Relaxed structures: F-43m BeSe(110) on Fd-3m ZnRh2O4(110)

3 cells of BeSe(110) on 1 of ZnRh2O4(110), with [1-1-2] along [1-10]; the film is strained by −4.8% and −4.8% in the plane and +2.9% along its normal. The learned potential PET-MAD placed the film on the substrate, for up to three pairs of terminations. DFT then relaxed up to 6 Å on each side of the interface, with the rest of the substrate held and the rest of the film rigid, and the same atoms of each slab alone.

The interface (30 Be, 64 O, 32 Rh, 30 Se and 16 Zn atoms), relaxed in r2SCAN+rVV10:
172
Lattice="6.0143 0 0 0 8.5055 0 0 0 56" pbc="T T F"
O 6.001 5.27 6.831
Rh 0 3.436 6.994
O 0.004 1.305 7.128
Zn 0.004 6.482 8.295
Rh 1.523 1.046 8.39
Rh 4.495 1.043 8.39
O 1.389 3.115 8.385
O 4.625 3.114 8.386
O 1.591 7.599 8.483
O 4.428 7.6 8.484
Zn 3.007 4.084 8.71
O 3.01 0.962 9.799
O 6.012 1.179 9.811
Rh 0.001 3.191 9.917
Rh 3.009 7.446 9.862
O 6.014 5.229 10.031
O 3.007 5.417 10.031
Zn 3.01 2.094 11.421
O 1.388 3.271 11.397
O 4.628 3.273 11.398
Rh 1.497 5.324 11.412
Rh 4.517 5.325 11.412
O 1.62 7.358 11.411
O 4.393 7.358 11.413
Zn 0 8.476 11.399
O 0 5.234 12.793
O 3.007 5.398 12.793
Rh 0 3.19 12.909
Rh 3.007 7.442 12.909
O 3.007 0.981 13.025
O 0 1.145 13.025
Rh 1.504 1.063 14.413
Rh 4.511 1.063 14.413
O 1.388 3.107 14.413
O 4.627 3.107 14.413
Zn 3.007 4.253 14.413
Zn 0 6.379 14.413
O 1.62 7.524 14.413
O 4.395 7.524 14.413
O 3.007 0.981 15.8
O 0 1.145 15.8
Rh 0 3.19 15.916
Rh 3.007 7.442 15.916
O 0 5.234 16.032
O 3.007 5.398 16.032
Zn 0 0 17.42
Zn 3.007 2.126 17.42
O 1.388 3.272 17.42
O 4.627 3.272 17.42
Rh 1.504 5.316 17.42
Rh 4.511 5.316 17.42
O 1.62 7.36 17.42
O 4.395 7.36 17.42
O 0 5.234 18.807
O 3.007 5.398 18.807
Rh 0 3.19 18.923
Rh 3.007 7.442 18.923
O 3.007 0.981 19.039
O 0 1.145 19.039
Rh 1.504 1.063 20.427
Rh 4.511 1.063 20.427
O 1.388 3.107 20.427
O 4.627 3.107 20.427
Zn 3.007 4.253 20.427
Zn 0 6.379 20.427
O 1.62 7.524 20.427
O 4.395 7.524 20.427
O 3.007 0.981 21.814
O 0 1.145 21.814
Rh 0 3.19 21.93
Rh 3.007 7.442 21.93
O 0 5.234 22.047
O 3.007 5.398 22.047
Zn 0 0 23.434
Zn 3.007 2.126 23.434
O 1.388 3.272 23.434
O 4.627 3.272 23.434
Rh 1.504 5.316 23.434
Rh 4.511 5.316 23.434
O 1.62 7.36 23.434
O 4.395 7.36 23.434
O 0 5.234 24.822
O 3.007 5.398 24.822
Rh 0 3.19 24.938
Rh 3.007 7.442 24.938
O 3.007 0.981 25.054
O 0 1.145 25.054
Rh 1.498 1.069 26.435
Rh 4.511 1.072 26.425
O 4.617 3.107 26.436
O 1.627 7.516 26.425
O 4.432 7.527 26.421
O 1.357 3.111 26.454
Zn 2.995 4.216 26.456
Zn 0.01 6.357 26.46
O 3.011 0.963 27.765
O 5.998 1.172 27.813
Rh 3.037 7.439 27.904
Rh 5.973 3.195 28.012
O 5.967 5.221 28.103
O 3.05 5.392 28.086
O 1.513 7.264 29.145
O 1.438 3.339 29.258
Zn 5.984 0.066 29.401
O 4.559 3.321 29.385
Rh 1.492 5.31 29.414
O 4.416 7.386 29.395
Zn 2.971 2.125 29.525
Rh 4.529 5.343 29.554
Rh 2.801 8.192 30.407
O 2.955 5.492 30.757
O 0.975 0.371 31.004
Se 0.077 5.777 31.753
Be 2.309 5.075 32.07
Be 0.318 8.054 32.072
Se 2.119 2.942 32.156
Se 4.2 0.241 32.256
Be 4.009 2.285 32.649
Be 5.235 5.186 33.925
Be 1.284 2.271 34.05
Se 3.182 5.836 34.002
Se 1.161 0.112 34.086
Se 5.277 3.052 34.132
Be 3.213 7.981 34.101
Se 4.21 0.172 35.937
Se 2.212 2.999 35.931
Be 2.254 5.16 35.901
Se 0.191 5.831 35.866
Be 0.237 7.979 35.946
Be 4.252 2.333 35.962
Se 1.206 0.168 37.794
Be 1.248 2.325 37.795
Se 5.216 3.003 37.794
Be 5.258 5.16 37.795
Se 3.211 5.838 37.794
Be 3.253 7.996 37.795
Se 4.213 0.168 39.669
Be 4.256 2.325 39.67
Se 2.209 3.003 39.669
Be 2.251 5.16 39.67
Se 0.204 5.838 39.669
Be 0.246 7.996 39.67
Se 1.206 0.168 41.545
Be 1.248 2.325 41.545
Se 5.216 3.003 41.545
Be 5.258 5.16 41.545
Se 3.211 5.838 41.545
Be 3.253 7.996 41.545
Se 4.213 0.168 43.42
Be 4.256 2.325 43.42
Se 2.209 3.003 43.42
Be 2.251 5.16 43.42
Se 0.204 5.838 43.42
Be 0.246 7.996 43.42
Se 1.198 0.161 45.301
Be 1.242 2.319 45.263
Se 5.207 2.996 45.301
Be 5.252 5.154 45.263
Se 3.203 5.831 45.301
Be 3.247 7.989 45.263
Se 4.217 0.166 47.126
Se 2.212 3.001 47.126
Se 0.207 5.836 47.126
Be 4.271 2.331 47.232
Be 2.266 5.166 47.232
Be 0.262 8.001 47.232
Be 0.946 2.107 48.607
Be 4.956 4.942 48.607
Be 2.951 7.777 48.607
Se 1.113 0.098 49.198
Se 5.123 2.933 49.198
Se 3.118 5.768 49.198

The strained slab of F-43m BeSe(110) alone (30 Be and 30 Se atoms), relaxed in r2SCAN+rVV10:
60
Lattice="6.0143 0 0 0 8.5055 0 0 0 30.24" pbc="T T F"
Se 4.139 0.127 6.516
Se 2.134 2.962 6.516
Se 0.13 5.797 6.516
Be 3.982 2.142 7.1
Be 1.978 4.977 7.1
Be 5.987 7.813 7.1
Be 1.277 2.356 8.486
Be 5.287 5.191 8.486
Be 3.282 8.027 8.486
Se 1.224 0.192 8.595
Se 5.234 3.027 8.595
Se 3.229 5.862 8.595
Se 4.221 0.185 10.419
Se 2.216 3.02 10.419
Se 0.212 5.855 10.419
Be 4.268 2.344 10.461
Be 2.263 5.179 10.461
Be 0.258 8.014 10.461
Se 1.225 0.193 12.307
Be 1.267 2.35 12.308
Se 5.235 3.028 12.307
Be 5.277 5.185 12.308
Se 3.23 5.863 12.307
Be 3.272 8.021 12.308
Se 4.232 0.193 14.182
Be 4.274 2.35 14.183
Se 2.227 3.028 14.182
Be 2.27 5.185 14.183
Se 0.223 5.863 14.182
Be 0.265 8.021 14.183
Se 1.225 0.193 16.057
Be 1.267 2.35 16.058
Se 5.235 3.028 16.057
Be 5.277 5.185 16.058
Se 3.23 5.863 16.057
Be 3.272 8.021 16.058
Se 4.232 0.193 17.932
Be 4.274 2.35 17.933
Se 2.227 3.028 17.932
Be 2.27 5.185 17.933
Se 0.223 5.863 17.932
Be 0.265 8.021 17.933
Se 1.217 0.186 19.813
Be 1.261 2.344 19.775
Se 5.226 3.021 19.813
Be 5.27 5.179 19.775
Se 3.221 5.856 19.813
Be 3.266 8.014 19.775
Se 4.236 0.191 21.638
Se 2.231 3.026 21.638
Se 0.226 5.861 21.638
Be 4.29 2.356 21.745
Be 2.285 5.191 21.745
Be 0.28 8.026 21.745
Be 0.965 2.131 23.12
Be 4.975 4.967 23.12
Be 2.97 7.802 23.12
Se 1.132 0.123 23.711
Se 5.141 2.958 23.711
Se 3.136 5.793 23.711

The interface (30 Be, 64 O, 32 Rh, 30 Se and 16 Zn atoms), relaxed in r2SCAN+rVV10:
172
Lattice="6.0143 0 0 0 8.5055 0 0 0 56" pbc="T T F"
O 1.12 3.341 6.684
O 1.909 7.204 6.777
Rh 1.469 5.368 6.862
Zn 2.135 1.981 7.252
O 2.953 5.316 8.146
O 5.998 5.281 8.122
Rh 5.927 3.287 8.299
Rh 3.035 7.325 8.285
O 3.023 0.884 8.393
O 0.001 1.239 8.434
O 1.301 3.102 9.747
Zn 0.025 6.369 9.741
Rh 1.486 1.058 9.808
Rh 4.524 1.067 9.794
O 4.57 3.123 9.832
Zn 2.966 4.286 9.784
O 1.689 7.536 9.777
O 4.446 7.528 9.823
O 3.019 0.962 11.199
O 5.997 1.158 11.174
Rh 5.993 3.196 11.302
Rh 3.029 7.439 11.299
O 0.002 5.237 11.408
O 3.004 5.393 11.416
Zn 0 0 12.798
Zn 3.007 2.126 12.798
O 1.388 3.272 12.798
O 4.627 3.272 12.798
Rh 1.504 5.316 12.798
Rh 4.511 5.316 12.798
O 1.62 7.36 12.798
O 4.395 7.36 12.798
O 0 5.234 14.186
O 3.007 5.398 14.186
Rh 0 3.19 14.302
Rh 3.007 7.442 14.302
O 3.007 0.981 14.418
O 0 1.145 14.418
Rh 1.504 1.063 15.805
Rh 4.511 1.063 15.805
O 1.388 3.107 15.805
O 4.627 3.107 15.805
Zn 3.007 4.253 15.805
Zn 0 6.379 15.805
O 1.62 7.524 15.805
O 4.395 7.524 15.805
O 3.007 0.981 17.193
O 0 1.145 17.193
Rh 0 3.19 17.309
Rh 3.007 7.442 17.309
O 0 5.234 17.425
O 3.007 5.398 17.425
Zn 0 0 18.812
Zn 3.007 2.126 18.812
O 1.388 3.272 18.812
O 4.627 3.272 18.812
Rh 1.504 5.316 18.812
Rh 4.511 5.316 18.812
O 1.62 7.36 18.812
O 4.395 7.36 18.812
O 0 5.234 20.2
O 3.007 5.398 20.2
Rh 0 3.19 20.316
Rh 3.007 7.442 20.316
O 3.007 0.981 20.432
O 0 1.145 20.432
Rh 1.504 1.063 21.82
Rh 4.511 1.063 21.82
O 1.388 3.107 21.82
O 4.627 3.107 21.82
Zn 3.007 4.253 21.82
Zn 0 6.379 21.82
O 1.62 7.524 21.82
O 4.395 7.524 21.82
O 3.007 0.981 23.207
O 0 1.145 23.207
Rh 0 3.19 23.323
Rh 3.007 7.442 23.323
O 0 5.234 23.439
O 3.007 5.398 23.439
Zn 0 0 24.827
Zn 3.007 2.126 24.827
O 1.388 3.272 24.827
O 4.627 3.272 24.827
Rh 1.504 5.316 24.827
Rh 4.511 5.316 24.827
O 1.62 7.36 24.827
O 4.395 7.36 24.827
O 6.011 5.241 26.183
O 3.008 5.397 26.208
Rh 0.008 3.185 26.322
Rh 2.992 7.443 26.349
O 3.01 0.966 26.447
O 6.008 1.155 26.435
Zn 5.98 6.492 27.687
Rh 1.52 1.078 27.845
O 1.445 3.088 27.78
O 4.653 3.074 27.793
Rh 4.489 1.072 27.865
Zn 3.04 4.272 27.855
O 1.611 7.543 27.867
O 4.315 7.54 27.891
O 2.985 0.921 29.192
O 0.014 1.257 29.199
O 0.025 5.343 29.204
Rh 0.044 3.428 29.302
O 3.076 5.397 29.419
Rh 2.969 7.378 29.446
Rh 4.665 5.048 30.523
Zn 6.01 8.478 30.567
O 4.47 7.221 30.824
O 0.193 3.901 31.194
Se 1.549 7.162 31.761
Be 0.976 4.816 32.106
Be 4.02 7.759 32.172
Se 4.912 1.292 32.344
Se 3.079 4.254 32.267
Be 3.092 2.217 32.629
Be 1.969 7.712 34.084
Se 1.91 1.365 34.193
Be 5.882 2.075 34.176
Se 0.021 4.254 34.152
Be 3.956 4.845 34.199
Se 3.994 6.988 34.218
Be 0.918 4.89 36.037
Se 0.97 7.054 35.99
Se 4.957 1.385 36.053
Be 2.909 2.049 36.067
Se 2.966 4.196 36.056
Be 4.944 7.739 36.053
Se 1.96 1.374 37.912
Be 5.928 2.052 37.912
Se 5.97 4.209 37.912
Be 3.923 4.887 37.912
Se 3.965 7.044 37.912
Be 1.918 7.722 37.912
Se 4.967 1.374 39.787
Be 2.92 2.052 39.787
Se 2.963 4.209 39.787
Be 0.916 4.887 39.787
Se 0.958 7.044 39.787
Be 4.925 7.722 39.787
Se 1.96 1.374 41.662
Be 5.928 2.052 41.662
Se 5.97 4.209 41.662
Be 3.923 4.887 41.662
Se 3.965 7.044 41.662
Be 1.918 7.722 41.662
Se 4.967 1.374 43.537
Be 2.92 2.052 43.537
Se 2.963 4.209 43.537
Be 0.916 4.887 43.537
Se 0.958 7.044 43.537
Be 4.925 7.722 43.537
Se 1.969 1.381 45.418
Be 5.934 2.058 45.38
Se 5.978 4.216 45.418
Be 3.929 4.894 45.38
Se 3.974 7.051 45.418
Be 1.924 7.729 45.38
Se 4.964 1.376 47.243
Se 2.959 4.211 47.243
Se 0.954 7.046 47.243
Be 2.905 2.046 47.349
Be 0.9 4.881 47.349
Be 4.91 7.717 47.349
Be 0.216 2.27 48.725
Be 4.225 5.106 48.725
Be 2.22 7.941 48.725
Se 2.054 1.444 49.315
Se 0.049 4.279 49.315
Se 4.058 7.114 49.315

The interface (30 Be, 64 O, 32 Rh, 30 Se and 16 Zn atoms), relaxed in r2SCAN+rVV10:
172
Lattice="6.0143 0 0 0 8.5055 0 0 0 57.6" pbc="T T F"
Rh 6.014 3.13 7.209
O 0.002 1.215 7.42
O 3.007 1.213 7.526
Rh 1.532 1.063 8.722
Rh 4.483 1.061 8.722
O 1.361 3.161 8.749
O 4.654 3.16 8.748
O 1.627 7.588 8.865
O 4.389 7.587 8.865
Zn 3.008 4.035 9.125
Zn 0.002 6.809 9.301
O 3.008 0.99 10.177
O 0.003 1.149 10.162
Rh 0.001 3.187 10.277
Rh 3.008 7.467 10.289
O 6.013 5.239 10.438
O 3.007 5.412 10.434
Zn 0.002 0.042 11.8
Zn 3.008 2.091 11.808
O 1.38 3.263 11.788
O 4.635 3.265 11.788
Rh 1.502 5.316 11.821
Rh 4.512 5.318 11.821
O 1.606 7.358 11.815
O 4.408 7.358 11.817
O 0 5.234 13.193
O 3.007 5.398 13.193
Rh 0 3.19 13.309
Rh 3.007 7.442 13.309
O 3.007 0.981 13.425
O 0 1.145 13.425
Rh 1.504 1.063 14.813
Rh 4.511 1.063 14.813
O 1.388 3.107 14.813
O 4.627 3.107 14.813
Zn 3.007 4.253 14.813
Zn 0 6.379 14.813
O 1.62 7.524 14.813
O 4.395 7.524 14.813
O 3.007 0.981 16.2
O 0 1.145 16.2
Rh 0 3.19 16.317
Rh 3.007 7.442 16.317
O 0 5.234 16.433
O 3.007 5.398 16.433
Zn 0 0 17.82
Zn 3.007 2.126 17.82
O 1.388 3.272 17.82
O 4.627 3.272 17.82
Rh 1.504 5.316 17.82
Rh 4.511 5.316 17.82
O 1.62 7.36 17.82
O 4.395 7.36 17.82
O 0 5.234 19.208
O 3.007 5.398 19.208
Rh 0 3.19 19.324
Rh 3.007 7.442 19.324
O 3.007 0.981 19.44
O 0 1.145 19.44
Rh 1.504 1.063 20.827
Rh 4.511 1.063 20.827
O 1.388 3.107 20.827
O 4.627 3.107 20.827
Zn 3.007 4.253 20.827
Zn 0 6.379 20.827
O 1.62 7.524 20.827
O 4.395 7.524 20.827
O 3.007 0.981 22.215
O 0 1.145 22.215
Rh 0 3.19 22.331
Rh 3.007 7.442 22.331
O 0 5.234 22.447
O 3.007 5.398 22.447
Zn 0 0 23.834
Zn 3.007 2.126 23.834
O 1.388 3.272 23.834
O 4.627 3.272 23.834
Rh 1.504 5.316 23.834
Rh 4.511 5.316 23.834
O 1.62 7.36 23.834
O 4.395 7.36 23.834
O 0 5.234 25.222
O 3.007 5.398 25.222
Rh 0 3.19 25.338
Rh 3.007 7.442 25.338
O 3.007 0.981 25.454
O 0 1.145 25.454
Rh 1.501 1.059 26.833
Rh 4.508 1.061 26.832
O 1.393 3.1 26.836
O 4.617 3.1 26.831
Zn 3.007 4.258 26.826
Zn 6.011 6.375 26.819
O 1.626 7.52 26.846
O 4.386 7.52 26.857
O 3.003 0.972 28.213
O 6.007 1.147 28.228
Rh 6.007 3.213 28.365
O 5.999 5.261 28.425
O 3.007 5.39 28.442
Rh 2.992 7.444 28.386
Zn 3.001 2.487 29.395
Zn 5.955 8.238 29.562
O 1.391 3.346 29.747
O 4.609 3.357 29.739
Rh 1.5 5.328 29.826
Rh 4.493 5.337 29.847
O 1.613 7.406 29.878
O 4.287 7.412 29.957
O 2.966 5.343 31.116
O 0.023 5.566 31.1
Rh 2.857 7.226 31.668
Be 5.898 5.291 32.541
Se 2.444 0.781 33.167
Se 0.151 3.3 33.17
Se 4.367 6.566 33.427
Be 2.138 2.859 33.634
Be 4.323 0.111 33.844
Se 1.297 6.44 35.12
Be 1.486 0.055 35.21
Be 5.441 3.025 35.219
Se 3.353 3.652 35.229
Be 3.328 5.829 35.271
Se 5.491 0.87 35.391
Se 2.407 0.808 37.099
Be 2.412 2.971 37.128
Se 0.376 3.685 37.115
Be 0.451 5.848 37.069
Se 4.383 6.469 37.118
Be 4.439 0.111 37.173
Be 1.429 0.138 38.99
Se 5.396 0.816 38.989
Be 5.438 2.973 38.99
Se 3.391 3.651 38.989
Be 3.434 5.808 38.99
Se 1.387 6.486 38.989
Be 4.436 0.138 40.865
Se 2.389 0.816 40.864
Be 2.431 2.973 40.865
Se 0.384 3.651 40.864
Be 0.426 5.808 40.865
Se 4.394 6.486 40.864
Be 1.429 0.138 42.74
Se 5.396 0.816 42.74
Be 5.438 2.973 42.74
Se 3.391 3.651 42.74
Be 3.434 5.808 42.74
Se 1.387 6.486 42.74
Be 4.436 0.138 44.615
Se 2.389 0.816 44.614
Be 2.431 2.973 44.615
Se 0.384 3.651 44.614
Be 0.426 5.808 44.615
Se 4.394 6.486 44.614
Be 1.422 0.131 46.458
Se 5.388 0.809 46.496
Be 5.432 2.966 46.458
Se 3.383 3.644 46.496
Be 3.427 5.801 46.458
Se 1.378 6.479 46.496
Se 2.393 0.813 48.321
Se 0.388 3.649 48.321
Se 4.397 6.484 48.321
Be 4.451 0.143 48.427
Be 2.447 2.978 48.427
Be 0.442 5.813 48.427
Be 5.136 2.754 49.802
Be 3.131 5.589 49.802
Be 1.126 8.425 49.802
Se 5.303 0.745 50.393
Se 3.298 3.58 50.393
Se 1.293 6.416 50.393
